Relaxed structures: amorphous Sb25As5Te45S25

A learned potential made each cell by melting and quenching, and DFT then relaxed it at 0 K.

A cell of the glass, with its volume free (5 As, 25 S, 25 Sb and 45 Te atoms), relaxed in r2SCAN+rVV10:
100
Lattice="14.7438 0 0 0 14.7438 0 0 0 14.7438" pbc="T T T"
Te 14.597 10.406 0.013
Sb 5.74 1.093 0.062
Sb 10.882 5.727 0.152
Sb 6.418 11.598 0.229
Te 9.444 1.785 0.278
Sb 13.016 12.714 0.268
Sb 3.749 8.894 0.385
Te 3.915 13.343 0.731
Te 12.721 4.015 1.419
S 1.627 5.116 1.44
S 4.98 2.714 1.837
S 11.341 11.567 1.794
Sb 8.065 7.835 1.861
Te 11.715 0.456 2.054
S 10.347 6.881 2.267
Sb 12.572 9.495 2.305
Te 7.773 13.762 2.251
Sb 0.968 7.34 2.375
Te 14.448 13.882 2.416
Te 5.391 9.738 2.515
Te 1.532 11.591 2.473
Sb 10.688 2.917 3.372
Te 7.235 4.028 3.388
Sb 4.727 5.694 3.551
Sb 3.71 1.693 3.711
Te 13.541 6.077 3.749
Te 5.193 13.14 3.774
Te 8.439 9.742 3.898
Sb 10.187 13.569 3.857
Te 14.567 10.183 4.226
S 2.478 7.226 4.303
S 3.231 3.963 4.505
S 12.606 2.846 4.903
Te 10.998 9.234 4.886
Te 2.644 12.483 4.944
S 9.461 0.967 5.044
Te 9.089 5.035 5.201
S 5.378 1.409 5.571
Sb 4.015 9.234 5.565
S 12.669 14.044 5.726
Te 5.615 6.861 5.983
Te 14.297 7.201 6.243
Sb 11.492 1.371 6.526
Te 0.782 4.24 6.537
Te 5.934 13.184 6.484
Te 1.571 1.514 6.707
Te 10.049 11.225 7.146
Te 6.214 10.49 7.21
As 4.076 2.242 7.269
As 11.887 6.857 7.263
Te 8.133 3.523 7.366
S 2.264 9.154 7.428
S 14.106 11.351 7.867
Sb 12.239 12.946 7.9
S 8.946 7.127 8.352
Te 11.875 4.478 8.475
Sb 2.723 6.361 8.521
Te 8.794 0.225 8.612
S 2.135 13.073 8.579
As 4.914 0.46 8.846
S 12.402 8.167 9.019
Te 14.078 1.127 9.249
Sb 14.731 4.15 9.261
Sb 6.376 7.725 9.296
S 0.439 6.684 9.429
Sb 3.403 10.169 9.362
Te 8.73 12.365 9.528
Sb 9.072 5.021 9.716
As 0.329 12.228 9.721
Sb 10.207 8.766 9.965
Te 5.617 2.638 10.172
Te 2.779 4.012 10.235
As 2.908 14.527 10.201
S 3.831 7.845 10.349
Te 11.719 1.637 10.566
S 1.22 10.36 10.649
S 6.653 5.75 10.688
Te 8.126 1.637 11.042
S 7.256 9.239 11.078
Te 11.373 12.412 11.267
S 4.161 13.057 11.403
S 10.116 6.952 11.699
Sb 13.89 6.844 12.225
Te 14.486 3.968 12.394
Te 11.932 10.021 12.351
Sb 7.827 7.468 12.684
Te 7.208 13.468 12.73
Te 0.541 14.292 12.932
Te 3.719 2.056 13.016
Sb 2.57 12.175 13.147
S 1.326 7.515 13.16
Te 12.093 2.697 13.263
S 4.901 10.242 13.409
Te 9.809 14.025 13.411
Te 7.434 3.253 13.685
Sb 2.367 5.357 13.863
Te 4.97 6.471 14.442
S 12.765 7.25 14.444
Te 8.797 9.649 14.47
Te 1.58 1.413 14.682

A cell of the glass, with its volume free (5 As, 25 S, 25 Sb and 45 Te atoms), relaxed in r2SCAN+rVV10:
100
Lattice="14.7543 0 0 0 14.7543 0 0 0 14.7543" pbc="T T T"
S 12.021 6.766 0.12
Sb 11.089 9.131 0.442
S 14.431 14.084 0.571
Te 4.406 1.348 0.709
Te 4.316 5.697 0.943
Sb 7.817 12.003 0.881
Te 10.844 0.613 1.223
Te 14.097 4.667 1.277
Sb 8.739 5.837 1.315
Sb 7.189 2.201 1.411
S 9.819 3.609 1.362
As 11.389 12.775 1.486
Te 4.264 8.811 1.779
Te 7.903 9.237 1.772
As 14.517 9.876 1.771
Sb 2.112 12.485 1.787
Te 0.681 2.566 2.484
Te 4.782 11.567 2.499
Te 0.613 7.422 2.619
S 12.485 9.838 2.622
S 9.872 12.268 3.1
Sb 11.462 3.945 3.338
Te 6.919 5.318 3.434
S 10.676 6.392 3.435
S 0.787 11.14 3.375
S 2.067 14.377 3.39
Sb 4.509 0.052 3.468
S 7.587 0.814 3.503
Te 12.513 0.622 3.577
S 4.419 2.518 3.73
As 13.464 7.326 4.467
Sb 3.369 8.743 4.601
Te 3.058 5.89 4.728
S 13.907 5.105 4.765
Sb 10.639 13.684 5
Sb 6.519 2.45 5.115
S 5.802 8.607 5.129
S 9.954 3.525 5.268
Sb 9.149 5.891 5.307
Te 9.264 9.323 5.271
Sb 6.402 10.919 5.699
Te 12.682 11.872 5.682
Te 1.356 2.284 6.067
Sb 14.617 14.535 6.186
S 3.97 11.567 6.253
Te 0.238 8.38 6.398
Te 5.065 5.281 6.557
Te 4.699 0.666 6.711
Te 12.342 1.294 7.004
As 13.843 4.671 6.996
Te 10.9 10.313 7.258
As 1.115 6.131 7.462
Te 11.781 6.23 7.625
Te 8.693 1.238 7.656
S 3.652 8.452 8.028
Sb 6.736 13.963 7.989
Te 0.867 11.195 8.073
Sb 7.201 8.159 8.157
S 6.774 10.59 8.175
Sb 3.697 10.879 8.573
Te 7.776 3.71 8.672
Te 1.289 2.368 8.813
Te 0.594 13.823 8.896
Te 3.925 4.777 9.035
S 9.469 8.397 9.123
Sb 13.294 8.048 9.308
Te 10.395 13.225 9.394
Te 13.164 1.698 9.607
S 0.513 6.525 9.631
Te 9.909 4.692 10.063
Sb 3.91 7.402 10.244
S 6.029 13.888 10.364
S 6.329 7.819 10.491
Te 11.597 11.164 10.806
Sb 8.986 10.071 10.916
Sb 4.146 0.721 11.008
Te 10.935 0.463 11.243
S 12.17 7.06 11.318
Te 1.153 9.5 11.428
Sb 7.827 1.511 11.612
S 5.516 2.498 11.948
Te 14.401 4.386 11.9
Te 1.301 12.184 11.972
S 0.137 0.475 12.064
Te 2.26 3.538 12.249
Te 9.261 3.736 12.666
Te 9.311 8.011 12.827
Sb 13.694 13.353 13.067
Sb 13.678 7.625 13.228
Te 6.6 11.341 13.166
Te 2.679 6.376 13.614
S 12.839 9.94 13.615
Te 3.752 14.138 13.585
Te 13.161 2.916 13.973
Sb 6.761 8.642 13.974
Te 6.736 4.954 14.085
Te 2.57 9.287 14.065
Te 8.259 0.285 14.234
Sb 0.922 1.341 14.405
S 10.13 11.935 14.541

A cell of the glass, with its volume free (5 As, 25 S, 25 Sb and 45 Te atoms), relaxed in r2SCAN+rVV10:
100
Lattice="14.7552 0 0 0 14.7552 0 0 0 14.7552" pbc="T T T"
S 12.268 6.349 0.092
Sb 10.105 7.621 0.149
Sb 7.788 13.903 0.094
S 2.117 4.322 0.444
Te 1.203 7.578 0.451
Sb 3.621 2.364 0.667
Sb 11.58 4.131 0.848
S 11.527 10.044 0.838
Te 8.667 1.823 0.89
S 13.958 12.699 0.917
Te 4.41 9.72 1.348
Sb 1.409 13.602 1.621
Sb 3.59 5.833 1.764
Te 7.857 9.433 1.769
S 4.948 13.78 1.822
Te 8.925 5.515 1.865
Te 1.679 9.844 1.926
S 5.199 3.711 2.037
Te 0.561 1.474 2.26
S 10.087 13.035 2.309
S 12.997 4.245 2.938
Sb 10.405 10.606 2.853
Sb 5.394 11.797 3.321
Te 7.589 1.136 3.411
S 11.523 1.155 3.479
S 11.111 7.63 3.478
Sb 13.368 6.626 3.556
Te 7.496 7.332 3.752
Te 2.064 4.53 4.229
S 3.105 11.561 4.166
Sb 9.97 14.294 4.448
S 2.933 0.336 4.532
Te 3.543 7.968 4.581
Te 8.287 3.45 4.718
Te 14.342 10.198 4.782
Te 14.739 12.924 4.879
Sb 11.527 2.964 5.21
Sb 9.991 6.672 5.493
Sb 4.469 5.011 5.618
Te 5.788 9.186 5.674
Te 5.991 13.71 5.705
As 2.447 1.999 5.997
Sb 2.813 13.111 6.055
Te 13.959 1.688 6.181
Te 12.948 6.161 6.286
Te 7.907 11.757 6.266
As 12.254 10.185 6.407
S 4.621 2.586 6.492
Sb 1.772 7.158 6.625
S 9.567 8.62 6.842
Te 12.33 12.786 6.93
Te 10.688 1.385 7.508
S 3.393 5.692 7.727
Te 8.116 2.361 7.76
S 2.192 0.715 7.957
Te 7.776 6.105 8.231
Te 2.054 9.503 8.203
Te 14.367 3.437 8.33
Te 4.718 10.265 8.252
As 8.86 13.204 8.341
Te 13.26 9.4 8.736
S 10.727 12.114 8.796
Sb 11.199 7.393 9.034
Sb 3.676 2.361 9.144
Sb 7.711 8.778 9.335
Te 5.408 0.178 9.628
As 14.233 1.352 9.939
Te 0.16 12.129 9.853
Te 6.168 4.712 10.029
Sb 11.503 4.014 10.171
Te 7.727 1.47 10.446
Te 7.579 12.06 10.393
Te 2.679 13.165 10.433
As 4.536 6.724 10.452
S 9.827 8.729 10.596
S 12.435 6.166 10.91
Te 4.244 10.928 11.251
Te 1.649 1.924 11.43
S 12.743 2.269 11.409
Te 0.974 4.664 11.404
Te 0.438 8.225 11.424
Te 6.25 8.262 11.769
Sb 9.714 11.853 12.262
S 12.83 13.578 12.416
Te 9.981 3.512 12.66
Sb 3.402 5.632 12.706
Te 8.662 5.961 12.661
Sb 14.633 11.935 12.744
Te 4.725 3.093 12.761
Te 13.156 9.472 12.82
Te 2.587 9.096 12.998
S 9.551 14.172 13.13
S 5.921 14.572 13.339
Te 7.568 10.881 13.836
S 2.264 14.18 14.107
Sb 4.408 12.877 14.312
Te 14.03 1.988 14.617
Sb 6.804 4.561 14.653
S 5.369 6.557 14.675
Sb 12.349 14.341 14.736

A cell of the glass, with its volume free (5 As, 25 S, 25 Sb and 45 Te atoms), relaxed in r2SCAN+rVV10:
100
Lattice="14.7019 0 0 0 14.7019 0 0 0 14.7019" pbc="T T T"
Te 14.559 4.891 0.723
S 12.646 12.169 0.741
Te 2.646 0.466 0.84
Sb 11.332 10.064 0.836
S 3.037 7.506 1.078
Sb 0.747 8.499 1.122
S 5.525 10.684 1.214
Te 6.332 3.169 1.53
Sb 6.169 8.395 1.523
Sb 7.535 0.478 1.784
Te 0.18 0.79 2.142
Te 12.153 4.266 2.102
Te 1.59 11.085 2.299
Te 9.249 12.48 2.287
Te 3.612 3.006 2.551
Te 10.575 6.481 2.56
S 12.592 9.552 2.973
Sb 13.553 11.792 3.036
Te 9.251 2.13 3.316
S 7.798 8.952 3.332
Sb 3.135 6.533 3.374
Te 11.571 0.643 3.594
Sb 7.041 11.246 3.622
Te 0.826 2.882 3.797
Sb 4.161 13.297 3.925
S 0.919 7.418 3.977
S 6.137 0.019 4.355
Te 6.644 5.756 4.363
S 4.181 8.551 4.448
Te 10.605 12.976 4.787
S 2.642 0.263 5.103
Sb 1.974 9.495 5.112
Sb 4.623 2.143 5.478
Sb 10.442 6.015 5.468
S 12.875 6.35 5.545
S 10.176 8.454 5.721
Te 7.455 3.46 5.928
S 13.08 10.545 6.111
Sb 13.651 0.928 6.169
Te 4.337 11.661 6.219
S 0.566 12.86 6.168
Te 8.405 11.331 6.261
Te 3.148 4.541 6.494
S 12.163 2.903 6.634
Sb 5.323 6.64 6.715
Sb 13.95 4.569 6.831
Sb 6.63 13.925 7.036
Te 1.384 7.576 7.282
Te 7.565 8.795 7.407
Sb 2.524 13.976 7.425
Te 8.893 1.103 7.514
Sb 11.943 8.692 7.499
S 4.882 0.979 7.748
As 13.897 11.911 7.686
Te 11.955 13.818 7.669
Te 0.861 1.534 8.256
Te 6.877 4.809 8.296
S 10.697 10.485 8.78
Te 10.421 6.212 8.899
Te 5.335 9.599 8.915
Te 13.009 5.531 9.426
Sb 3.392 3.743 9.471
Te 1.771 9.08 9.525
Te 7.081 12.71 9.709
Te 12.852 2.531 10.158
S 1.294 4.749 10.227
S 4.468 5.867 10.197
Sb 8.653 0.406 10.296
Te 13.818 8.945 10.443
S 6.586 1.658 10.644
Sb 4.685 13.896 10.798
Te 10.326 9.32 10.887
S 3.498 11.73 10.94
Te 10.237 3.347 11.218
Sb 6.577 8.502 11.292
Te 1.071 13.389 11.385
Te 13.023 14.384 11.372
Sb 2.535 6.639 11.527
As 14.491 2.875 12.257
Te 7.57 4.711 12.286
S 6.728 10.717 12.398
Te 3.585 2.653 12.457
Te 10.788 11.57 12.453
S 4.507 8.299 12.596
Sb 14.124 10.402 12.909
As 13.478 5.02 12.989
Sb 6.438 2.217 13.157
Sb 4.38 10.825 13.303
Te 8.261 13.11 13.283
S 1.518 9.216 13.52
Te 5.329 13.831 13.63
As 11.318 3.994 13.7
S 10.577 6.131 13.688
Te 13.159 1.102 13.765
Te 3.089 4.908 13.97
S 12.836 8.673 14.079
Te 9.254 0.867 14.19
Te 8.158 8.266 14.158
Te 1.405 12.922 14.202
As 8.553 5.703 14.58

A cell of the glass, with its volume free (5 As, 25 S, 25 Sb and 45 Te atoms), relaxed in r2SCAN+rVV10:
100
Lattice="14.7873 0 0 0 14.7873 0 0 0 14.7873" pbc="T T T"
Te 10.299 14.759 0.044
Te 12.034 8.402 0.053
Sb 10.293 3.943 0.31
Te 5.656 13.309 0.323
S 5.349 0.898 0.475
Te 8.169 9.697 0.955
Te 8.466 1.963 1.137
Te 0.287 8.013 1.223
Te 12.413 2.209 1.311
As 0.246 13.229 1.395
As 2.138 11.511 1.705
Te 10.035 13.136 2.384
Te 9.757 5.626 2.519
Te 14.083 4.129 2.644
Te 4.049 5.8 2.554
Te 12.989 6.657 2.608
Te 13.467 11.574 2.722
Te 4.422 12.39 2.677
Te 2.604 8.156 2.753
S 0.269 0.008 3.042
Te 6.784 3.747 3.076
As 3.258 1.088 3.503
Te 7.839 14.211 3.623
S 1.825 2.703 4.115
Sb 9.519 3.284 4.449
S 10.698 10.347 4.4
Sb 9.287 8.345 4.507
Sb 13.218 14.035 4.599
Te 5.486 1.831 4.71
Sb 0.675 11.04 4.742
Sb 5.699 8.464 4.911
Sb 3.342 4.491 5.072
Te 0.959 6.065 5.336
S 14.284 9.028 5.275
S 4.248 10.321 5.572
Te 3.149 14.201 5.557
S 11.708 3.762 5.841
S 11.094 7.338 5.833
Te 8.817 0.755 5.926
S 8.444 4.82 6.091
Te 14.382 1.686 6.237
S 7.655 9.075 6.273
S 14.425 12.691 6.292
Sb 12.047 9.639 6.413
S 4.664 6.804 6.471
Sb 2.609 8.188 7.22
Te 10.771 12.74 7.201
As 1.655 0.496 7.448
Sb 10.434 4.883 7.554
Sb 5.261 11.244 7.745
Sb 0.059 5.314 7.942
Te 6.681 14.501 7.953
Te 2.781 2.828 8.063
S 3.107 12.428 8.162
Sb 6.209 4.569 8.302
S 13.205 7.247 8.32
Te 13.11 1.325 8.707
S 0.685 10.179 8.729
Te 10.116 8.952 8.847
Te 9.938 2.152 8.922
S 1.84 6.606 9.032
Sb 12.919 13.107 9.037
S 7.8 6.198 9.118
Te 4.422 8.998 9.358
Sb 9.12 13.485 9.438
Te 8.12 10.679 9.651
Te 7.285 2.391 10.062
S 4.59 5.26 10.085
Sb 14.386 8.422 10.14
Sb 2.415 11.152 10.217
Te 5.37 13.285 10.339
Te 12.061 10.175 10.548
S 0.608 13.151 10.791
Sb 3.72 3.096 10.867
Te 11.687 5.08 11.145
Sb 1.004 0.689 11.42
Te 11.407 13.743 11.398
Sb 6.85 6.568 11.473
Te 1.137 4.141 11.73
Te 11.669 2.396 12.015
S 9.002 7.901 12.12
Te 7.434 13.567 12.221
Te 7.628 3.939 12.366
S 3.215 0.31 12.519
S 5.871 9.806 12.512
Sb 8.242 10.496 12.655
Te 13.653 11.899 12.772
Te 13.218 6.44 12.945
Te 3.327 7.307 12.865
Te 0.889 9.865 13.102
S 14.513 0.649 13.572
As 13.695 2.74 13.704
S 4.157 3.641 13.927
Te 2.936 11.545 14.01
Sb 2.193 5.166 14.253
Te 11.403 11.078 14.35
S 6.495 6.494 14.461
Sb 3.039 1.535 14.626
Sb 8.905 7.23 14.592
Sb 5.295 8.685 14.665

A cell of the glass, with its volume free (5 As, 25 S, 25 Sb and 45 Te atoms), relaxed in r2SCAN+rVV10:
100
Lattice="14.6824 0 0 0 14.6824 0 0 0 14.6824" pbc="T T T"
S 4.994 9.278 0.143
S 2.156 11.513 0.05
Sb 9.318 2.244 0.219
Te 1.314 7.71 0.383
Te 12.296 3.859 0.779
Te 6.217 6.019 0.935
Te 7.92 12.176 0.972
Te 10.484 11.028 1.153
As 13.973 1.875 1.394
S 1.169 3.135 1.446
Te 4.198 4.158 1.388
Te 13.516 9.302 1.553
Sb 14.557 12.294 1.574
Te 5.06 14.031 1.613
S 1.254 14.295 2.069
As 4.755 10.143 2.216
Te 9.267 0.334 2.352
Te 10.572 6.863 2.556
Te 8.23 4.486 2.722
S 3.84 8.284 2.998
S 12.893 13.364 3.246
S 14.53 5.832 3.298
Te 7.267 10.045 3.306
Te 5.904 2.87 3.426
Sb 12.285 4.634 3.55
Sb 3.035 13.388 3.519
As 1.01 3.876 3.62
Te 1.121 10.468 3.76
Sb 11.526 11.413 3.763
Te 10.028 2.454 4.074
S 13.963 2.494 4.096
Te 3.094 1.33 4.646
Sb 7.156 13.359 4.679
Te 6.011 5.446 4.818
Te 10.146 7.941 5.064
Sb 12.903 8.619 5.075
Te 6.63 8.489 5.585
Sb 3.78 8.788 5.574
Te 0.157 12.318 5.634
Te 3.312 5.988 5.768
Te 9.762 12.395 5.842
Sb 0.652 1.021 6.263
Te 13.82 6.25 6.33
Te 7.264 0.977 6.373
Te 5.256 12.184 6.439
Te 11.038 0.488 6.617
Te 9.426 4.134 6.867
S 0.614 3.317 7.042
S 12.434 10.043 7.073
Sb 4.567 0.321 7.208
S 4.134 3.128 7.636
Te 11.927 3.137 7.63
Te 1.39 11.204 7.818
S 4.542 8.785 8.316
Te 12.825 13.75 8.264
S 1.948 0.403 8.417
Sb 5.089 5.346 8.384
Te 12.328 6.65 8.649
As 14.006 9.475 8.552
Sb 7.571 13.368 8.676
Sb 2.124 2.8 9.07
Te 8.844 5.505 9.218
Sb 7.49 9.279 9.179
Sb 2.546 7.991 9.368
S 9.914 8.937 9.616
Sb 10.767 11.275 9.701
Te 5.448 0.049 10.005
Te 6.926 3.64 9.964
S 9.416 14.435 10.032
S 3.366 5.731 10.109
Sb 14.169 5.091 10.175
S 13.075 10.552 10.315
Te 13.427 0.756 10.439
Sb 11.159 2.508 10.447
S 7.18 11.42 10.386
Sb 4.102 11.972 10.692
Te 6.608 7.698 11.44
S 1.878 13.032 11.444
S 14.643 7.151 11.467
S 12.398 4.266 11.683
Te 3.166 9.313 11.829
Te 3.659 2.261 11.865
Sb 8.805 13.988 12.38
Sb 9.254 7.255 12.517
Te 10.423 11.558 12.505
Sb 0.835 11.142 12.641
Te 1.501 3.78 12.711
S 5.1 12.546 12.894
Sb 6.538 4.471 12.978
S 8.999 4.863 13.072
S 10.566 0.831 13.228
Te 0.044 1.066 13.565
As 14.175 6.497 13.596
Sb 7.044 10.037 13.667
Te 13.346 13.272 13.702
Te 6.734 1.752 13.76
Te 3.132 5.854 13.768
Te 12.242 8.252 13.969
Sb 3.214 13.733 14.021
S 8.463 8.229 14.659
